Relaxed surfaces of GeNi2Si3 (R-3m)

Miller indices refer to the conventional cell with roughly a = 3.9 Å, c = 37.8 Å. A slab's termination, or an adsorbate's site, needn't be the most stable one. Unless it was free, the lattice is the bulk crystal's, which may come from another functional.

A (0001) slab (2 Ge, 4 Ni and 6 Si atoms), relaxed in r2SCAN:
12
Lattice="3.8439 0 0 -1.9219 3.3289 0 0 0 25.0744" pbc="T T F"
Ge 0 0 7.068
Ni 0 2.219 7.967
Si 1.922 1.11 8.625
Si 0 2.219 10.21
Ni 1.922 1.11 10.997
Si 0 0 11.759
Si 1.922 1.11 13.316
Ni 0 0 14.078
Si 0 2.219 14.864
Si 0 0 16.449
Ni 0 2.219 17.107
Ge 1.922 1.11 18.006

A (0001) slab with H added as an adsorbate (6 Ge, 1 H, 12 Ni and 18 Si atoms), relaxed in r2SCAN with the first 18 atoms held:
37
Lattice="0 6.6578 0 -5.7658 3.3289 0 0 0 25.0744" pbc="T T F"
Ge 0 0 5.818
Ge -1.922 3.329 5.818
Ge -3.844 6.658 5.818
Ni -3.844 2.219 6.717
Ni 0 2.219 6.717
Ni -1.922 5.548 6.717
Si -1.922 1.11 7.375
Si -3.844 4.439 7.375
Si 0 4.439 7.375
Si -3.844 2.219 8.96
Si 0 2.219 8.96
Si -1.922 5.548 8.96
Ni -1.922 1.11 9.747
Ni -3.844 4.439 9.747
Ni 0 4.439 9.747
Si 0 0 10.509
Si -1.922 3.329 10.509
Si -3.844 6.658 10.509
Si -1.922 1.11 12.063
Si -3.844 4.439 12.063
Si 0 4.439 12.063
Ni 0 0 12.823
Ni -1.922 3.329 12.823
Ni -3.844 6.658 12.823
Si -3.844 2.221 13.623
Si -5.764 5.547 13.623
Si -1.924 5.547 13.623
Si -1.911 3.323 15.216
Si -3.844 6.67 15.216
Si -0.011 6.652 15.216
Ni -0.005 2.222 15.85
Ni -1.917 5.551 15.85
Ni -3.844 8.872 15.85
Ge -1.922 1.11 16.818
Ge -3.844 4.439 16.76
Ge 0 4.439 16.818
H -3.844 4.439 18.303

A (0001) slab with H added as an adsorbate (6 Ge, 1 H, 12 Ni and 18 Si atoms), relaxed in r2SCAN with the first 18 atoms held:
37
Lattice="0 6.6578 0 -5.7658 3.3289 0 0 0 25.0744" pbc="T T F"
Ge 0 0 5.818
Ge -1.922 3.329 5.818
Ge -3.844 6.658 5.818
Ni -3.844 2.219 6.717
Ni 0 2.219 6.717
Ni -1.922 5.548 6.717
Si -1.922 1.11 7.375
Si -3.844 4.439 7.375
Si 0 4.439 7.375
Si -3.844 2.219 8.96
Si 0 2.219 8.96
Si -1.922 5.548 8.96
Ni -1.922 1.11 9.747
Ni -3.844 4.439 9.747
Ni 0 4.439 9.747
Si 0 0 10.509
Si -1.922 3.329 10.509
Si -3.844 6.658 10.509
Si -3.844 4.44 12.063
Si -0.001 4.435 12.058
Si -1.921 7.764 12.058
Ni -1.922 3.32 12.824
Ni 0 6.649 12.824
Ni -3.844 6.669 12.827
Si -0.001 2.211 13.622
Si -1.921 5.54 13.622
Si -3.844 2.222 13.669
Si -1.915 3.312 15.201
Si -0.007 6.64 15.201
Si -3.844 6.709 15.193
Ni -5.746 5.521 15.84
Ni -1.941 5.521 15.84
Ni -3.844 2.246 15.939
Ge -0.038 4.392 16.863
Ge -3.844 4.573 16.932
Ge -1.884 7.721 16.863
H -3.844 2.846 17.4

A (0001) slab with CO added as an adsorbate (1 C, 6 Ge, 12 Ni, 1 O and 18 Si atoms), relaxed in r2SCAN with the first 18 atoms held:
38
Lattice="0 6.6578 0 -5.7658 3.3289 0 0 0 25.0744" pbc="T T F"
Ge 0 0 5.818
Ge -1.922 3.329 5.818
Ge -3.844 6.658 5.818
Ni -3.844 2.219 6.717
Ni 0 2.219 6.717
Ni -1.922 5.548 6.717
Si -1.922 1.11 7.375
Si -3.844 4.439 7.375
Si 0 4.439 7.375
Si -3.844 2.219 8.96
Si 0 2.219 8.96
Si -1.922 5.548 8.96
Ni -1.922 1.11 9.747
Ni -3.844 4.439 9.747
Ni 0 4.439 9.747
Si 0 0 10.509
Si -1.922 3.329 10.509
Si -3.844 6.658 10.509
Si -3.832 4.433 12.059
Si -5.765 7.78 12.059
Si -1.931 7.762 12.059
Ni -1.895 3.315 12.831
Ni -5.765 3.359 12.831
Ni -3.868 6.644 12.83
Si -3.843 2.22 13.572
Si -1.921 5.549 13.572
Si -5.764 5.549 13.73
Si -1.883 3.309 15.189
Si -5.764 3.373 15.189
Si -3.878 6.639 15.189
Ni -3.842 2.221 15.783
Ni -1.92 5.55 15.783
Ni -5.763 5.55 16.112
Ge -3.676 4.344 16.845
Ge -2.084 7.674 16.845
Ge -5.764 7.961 16.846
C -5.76 5.551 17.915
O -5.761 5.551 19.069

A (0001) slab with CO added as an adsorbate (1 C, 6 Ge, 12 Ni, 1 O and 18 Si atoms), relaxed in r2SCAN with the first 18 atoms held:
38
Lattice="0 6.6578 0 -5.7658 3.3289 0 0 0 25.0744" pbc="T T F"
Ge 0 0 5.818
Ge -1.922 3.329 5.818
Ge -3.844 6.658 5.818
Ni -3.844 2.219 6.717
Ni 0 2.219 6.717
Ni -1.922 5.548 6.717
Si -1.922 1.11 7.375
Si -3.844 4.439 7.375
Si 0 4.439 7.375
Si -3.844 2.219 8.96
Si 0 2.219 8.96
Si -1.922 5.548 8.96
Ni -1.922 1.11 9.747
Ni -3.844 4.439 9.747
Ni 0 4.439 9.747
Si 0 0 10.509
Si -1.922 3.329 10.509
Si -3.844 6.658 10.509
Si -1.922 1.109 12.058
Si -3.844 4.438 12.058
Si 0 4.438 12.058
Ni 0 0 12.828
Ni -1.922 3.328 12.828
Ni -3.844 6.658 12.828
Si -3.844 2.219 13.626
Si 0 2.219 13.627
Si -1.922 5.548 13.626
Si -1.922 3.328 15.202
Si -3.844 6.657 15.202
Si -0.001 6.657 15.201
Ni 0 2.219 15.863
Ni -1.923 5.548 15.861
Ni -3.844 8.875 15.863
Ge -1.922 1.109 16.781
Ge -3.844 4.435 16.779
Ge -0.003 4.438 16.781
C -3.444 5.767 20.039
O -4.025 6.729 20.126
